Relaxed crystal structures

CuIr2O6 (Cmmm), relaxed in r2SCAN:
{"group": "Cmmm", "cell": {"a": 6.283, "b": 19.005, "c": 3.128}, "sites": [["Ir", "2a", 0, 0, 0], ["Ir", "2c", 0.5, 0, 0.5], ["Cu", "4i", 0, 0.3339, 0], ["Ir", "4j", 0, 0.1684, 0.5], ["O", "4h", 0.1931, 0, 0.5], ["O", "8q", 0.2974, 0.1662, 0.5], ["O", "4i", 0, 0.4363, 0], ["O", "4i", 0, 0.1032, 0], ["O", "4i", 0, 0.2318, 0]]}

CuIr8O18 (P2/m), relaxed in r2SCAN:
{"group": "P2/m", "cell": {"a": 6.363, "b": 3.126, "c": 15.832, "beta": 99.26}, "sites": [["Cu", "1b", 0, 0.5, 0], ["Ir", "2m", 0.1251, 0, 0.193], ["Ir", "2n", 0.625, 0.5, 0.1929], ["Ir", "2m", 0.7085, 0, 0.3973], ["Ir", "2n", 0.209, 0.5, 0.3984], ["O", "2m", 0.0697, 0, 0.0723], ["O", "2n", 0.3184, 0.5, 0.1947], ["O", "2n", 0.934, 0.5, 0.1966], ["O", "2m", 0.5974, 0, 0.1177], ["O", "2m", 0.6564, 0, 0.2725], ["O", "2n", 0.9013, 0.5, 0.3977], ["O", "2n", 0.5164, 0.5, 0.3983], ["O", "2m", 0.1783, 0, 0.3198], ["O", "2m", 0.24, 0, 0.4769]]}

CuIr15O36 (P2/m), relaxed in r2SCAN:
{"group": "P2/m", "cell": {"a": 4.475, "b": 9.389, "c": 13.573, "beta": 90.17}, "sites": [["Cu", "1a", 0, 0, 0], ["Ir", "4o", 0.5026, 0.1686, 0.1618], ["Ir", "2n", 0.5072, 0.5, 0.1611], ["Ir", "2m", -0.003, 0, 0.333], ["Ir", "4o", -0.0018, 0.3332, 0.3336], ["Ir", "2l", 0.5, 0.1664, 0.5], ["Ir", "1h", 0.5, 0.5, 0.5], ["O", "4o", 0.7738, 0.1603, 0.0663], ["O", "2n", 0.7759, 0.5, 0.0688], ["O", "2m", 0.2798, 0, 0.1097], ["O", "4o", 0.2912, 0.3339, 0.1117], ["O", "2m", 0.6812, 0, 0.2323], ["O", "4o", 0.6911, 0.3321, 0.2308], ["O", "4o", 0.1941, 0.1671, 0.2708], ["O", "2n", 0.1952, 0.5, 0.2714], ["O", "4o", 0.8041, 0.1664, 0.3967], ["O", "2n", 0.8033, 0.5, 0.3966], ["O", "2m", 0.3048, 0, 0.4364], ["O", "4o", 0.3045, 0.3333, 0.4369]]}

Cu2Ir13O30 (Pm), relaxed in r2SCAN:
{"group": "Pm", "cell": {"a": 6.344, "b": 3.132, "c": 24.899, "beta": 92.39}, "sites": [["Cu", "1b", -0.005, 0.5, -0.0045], ["Cu", "1a", 0.0615, 0, 0.8812], ["Ir", "1a", 0.9396, 0, 0.1139], ["Ir", "1b", 0.4399, 0.5, 0.1139], ["Ir", "1a", 0.459, 0, 0.2423], ["Ir", "1b", 0.9589, 0.5, 0.2429], ["Ir", "1a", 0.9796, 0, 0.3708], ["Ir", "1b", 0.4796, 0.5, 0.3708], ["Ir", "1a", 0.5003, 0, 0.4988], ["Ir", "1b", 0.0003, 0.5, 0.4989], ["Ir", "1a", 0.021, 0, 0.6269], ["Ir", "1b", 0.5211, 0.5, 0.6269], ["Ir", "1a", 0.5415, 0, 0.7554], ["Ir", "1b", 0.0416, 0.5, 0.7549], ["Ir", "1b", 0.5617, 0.5, 0.8843], ["O", "1a", 0.9207, 0, 0.0377], ["O", "1a", 0.0639, 0, 0.9553], ["O", "1b", 0.1319, 0.5, 0.1154], ["O", "1b", 0.7475, 0.5, 0.1156], ["O", "1a", 0.4286, 0, 0.0669], ["O", "1a", 0.4475, 0, 0.164], ["O", "1b", 0.6513, 0.5, 0.2428], ["O", "1b", 0.2668, 0.5, 0.2426], ["O", "1a", 0.9518, 0, 0.1936], ["O", "1a", 0.9671, 0, 0.2921], ["O", "1b", 0.1719, 0.5, 0.3708], ["O", "1b", 0.7873, 0.5, 0.3707], ["O", "1a", 0.4713, 0, 0.3214], ["O", "1a", 0.4876, 0, 0.4201], ["O", "1b", 0.6926, 0.5, 0.4989], ["O", "1b", 0.308, 0.5, 0.4988], ["O", "1a", 0.9921, 0, 0.4496], ["O", "1a", 0.0085, 0, 0.5481], ["O", "1b", 0.2133, 0.5, 0.6269], ["O", "1b", 0.8288, 0.5, 0.6268], ["O", "1a", 0.5129, 0, 0.5776], ["O", "1a", 0.5295, 0, 0.6762], ["O", "1b", 0.7345, 0.5, 0.7549], ["O", "1b", 0.3485, 0.5, 0.7545], ["O", "1a", 0.0333, 0, 0.7055], ["O", "1a", 0.0501, 0, 0.8028], ["O", "1b", 0.2669, 0.5, 0.8796], ["O", "1b", 0.8542, 0.5, 0.878], ["O", "1a", 0.5516, 0, 0.8339], ["O", "1a", 0.5733, 0, 0.9317]]}

CuIr18O40 (Pmm2), relaxed in r2SCAN:
{"group": "Pmm2", "cell": {"a": 3.151, "b": 6.339, "c": 31.756}, "sites": [["Cu", "1a", 0, 0, -0.0012], ["Ir", "1d", 0.5, 0.5, 0.0017], ["Ir", "1c", 0.5, 0, 0.0982], ["Ir", "1a", 0, 0, 0.2001], ["Ir", "1d", 0.5, 0.5, 0.1995], ["Ir", "1b", 0, 0.5, 0.2999], ["Ir", "1c", 0.5, 0, 0.3001], ["Ir", "1a", 0, 0, 0.4002], ["Ir", "1d", 0.5, 0.5, 0.4002], ["Ir", "1b", 0, 0.5, 0.5002], ["Ir", "1c", 0.5, 0, 0.5002], ["Ir", "1a", 0, 0, 0.6003], ["Ir", "1d", 0.5, 0.5, 0.6003], ["Ir", "1b", 0, 0.5, 0.7004], ["Ir", "1c", 0.5, 0, 0.7004], ["Ir", "1a", 0, 0, 0.8004], ["Ir", "1d", 0.5, 0.5, 0.8005], ["Ir", "1b", 0, 0.5, 0.9009], ["Ir", "1c", 0.5, 0, 0.9005], ["O", "2h", 0.5, 0.2048, 0.9982], ["O", "1b", 0, 0.5, 0.0385], ["O", "1b", 0, 0.5, 0.9623], ["O", "2h", 0.5, 0.2717, 0.1017], ["O", "1a", 0, 0, 0.0597], ["O", "1a", 0, 0, 0.1381], ["O", "2h", 0.5, 0.1921, 0.2005], ["O", "1b", 0, 0.5, 0.1633], ["O", "1b", 0, 0.5, 0.2385], ["O", "2h", 0.5, 0.3084, 0.3001], ["O", "1a", 0, 0, 0.2618], ["O", "1a", 0, 0, 0.3385], ["O", "2h", 0.5, 0.1917, 0.4002], ["O", "1b", 0, 0.5, 0.3617], ["O", "1b", 0, 0.5, 0.4386], ["O", "2h", 0.5, 0.3083, 0.5002], ["O", "1a", 0, 0, 0.4619], ["O", "1a", 0, 0, 0.5386], ["O", "2h", 0.5, 0.1916, 0.6003], ["O", "1b", 0, 0.5, 0.5619], ["O", "1b", 0, 0.5, 0.6387], ["O", "2h", 0.5, 0.3084, 0.7004], ["O", "1a", 0, 0, 0.662], ["O", "1a", 0, 0, 0.7387], ["O", "2h", 0.5, 0.1915, 0.8004], ["O", "1b", 0, 0.5, 0.7621], ["O", "1b", 0, 0.5, 0.8388], ["O", "2h", 0.5, 0.3076, 0.9003], ["O", "1a", 0, 0, 0.8619], ["O", "1a", 0, 0, 0.9378]]}

Ir13O26(O2) (P2/m), relaxed in r2SCAN:
{"group": "P2/m", "cell": {"a": 4.483, "b": 3.148, "c": 31.249, "beta": 93.62}, "sites": [["Ir", "2m", 0.8126, 0, 0.0656], ["Ir", "2n", 0.3415, 0.5, 0.139], ["Ir", "2m", 0.8733, 0, 0.2113], ["Ir", "2n", 0.4051, 0.5, 0.2834], ["Ir", "2m", 0.9363, 0, 0.3556], ["Ir", "2n", 0.4683, 0.5, 0.4278], ["Ir", "1c", 0, 0, 0.5], ["O", "2m", 0.0775, 0, 0.0195], ["O", "2n", 0.6002, 0.5, 0.0433], ["O", "2m", 0.5318, 0, 0.1133], ["O", "2n", 1.0229, 0.5, 0.094], ["O", "2n", 0.6658, 0.5, 0.1842], ["O", "2m", 0.159, 0, 0.1663], ["O", "2m", 0.5865, 0, 0.2559], ["O", "2n", 0.079, 0.5, 0.2387], ["O", "2n", 0.7316, 0.5, 0.328], ["O", "2m", 0.2242, 0, 0.311], ["O", "2m", 0.6484, 0, 0.4002], ["O", "2n", 0.1411, 0.5, 0.3832], ["O", "2n", 0.7958, 0.5, 0.4724], ["O", "2m", 0.2884, 0, 0.4554]]}

CuIr7O17 (P-1), relaxed in r2SCAN:
{"group": "P-1", "cell": {"a": 5.401, "b": 4.564, "c": 21.567, "alpha": 96.47, "beta": 93.54, "gamma": 89.68}, "sites": [["Cu", "2i", 0.2657, 0.7182, 0.921], ["Ir", "2i", 0.7692, 0.235, 0.9252], ["Ir", "2i", 0.417, 0.1649, 0.8012], ["Ir", "2i", 0.9196, 0.6625, 0.8015], ["Ir", "2i", 0.0509, 0.0982, 0.6806], ["Ir", "2i", 0.5517, 0.5975, 0.6808], ["Ir", "2i", 0.6838, 0.0324, 0.5602], ["Ir", "2i", 0.1839, 0.5324, 0.5602], ["O", "2i", 0.7481, 0.0671, 0.9962], ["O", "2i", 0.59, 0.5564, 0.9487], ["O", "2i", 0.0746, 0.3895, 0.9427], ["O", "2i", 0.9598, 0.8901, 0.8838], ["O", "2i", 0.4725, 1.0239, 0.8836], ["O", "2i", 0.2321, 0.4997, 0.834], ["O", "2i", 0.7312, 0.3608, 0.8353], ["O", "2i", 0.6092, 0.8294, 0.7647], ["O", "2i", 0.109, 0.9581, 0.7648], ["O", "2i", 0.8622, 0.4328, 0.7172], ["O", "2i", 0.3611, 0.3008, 0.7164], ["O", "2i", 0.2425, 0.7639, 0.644], ["O", "2i", 0.7428, 0.8913, 0.6441], ["O", "2i", 0.4929, 0.3659, 0.597], ["O", "2i", 0.9922, 0.2389, 0.5968], ["O", "2i", 0.8752, 0.6996, 0.5233], ["O", "2i", 0.3756, 0.8257, 0.5235]]}

CuIr24O52 (C2/m), relaxed in r2SCAN:
{"group": "C2/m", "cell": {"a": 12.703, "b": 6.29, "c": 21.714, "beta": 94.69}, "sites": [["Cu", "2a", 0, 0, 0], ["Ir", "8j", 0.0726, 0.2477, 0.1303], ["Ir", "4i", 0.3235, 0, 0.1322], ["Ir", "4i", 0.8219, 0, 0.1323], ["Ir", "8j", 0.3439, 0.2499, 0.2793], ["Ir", "4i", 0.0939, 0, 0.2795], ["Ir", "4i", 0.5941, 0, 0.2799], ["Ir", "8j", 0.1147, 0.2499, 0.4266], ["Ir", "4i", 0.3647, 0, 0.4266], ["Ir", "4i", 0.8646, 0, 0.4266], ["O", "8j", 0.0636, 0.2247, 0.046], ["O", "4i", 0.1698, 0, 0.1378], ["O", "4i", 0.9772, 0, 0.1362], ["O", "4i", 0.6681, 0, 0.1308], ["O", "4i", 0.4777, 0, 0.1317], ["O", "8j", 0.3163, 0.2499, 0.0785], ["O", "8j", 0.331, 0.25, 0.1895], ["O", "4i", 0.4401, 0, 0.2797], ["O", "4i", 0.2479, 0, 0.2798], ["O", "4i", 0.94, 0, 0.2797], ["O", "4i", 0.7479, 0, 0.2798], ["O", "8j", 0.0859, 0.2526, 0.2232], ["O", "8j", 0.1018, 0.2494, 0.3361], ["O", "4i", 0.2107, 0, 0.4266], ["O", "4i", 0.0187, 0, 0.4267], ["O", "4i", 0.7106, 0, 0.4265], ["O", "4i", 0.5187, 0, 0.4265], ["O", "8j", 0.3568, 0.25, 0.3701], ["O", "8j", 0.3725, 0.2499, 0.4829]]}
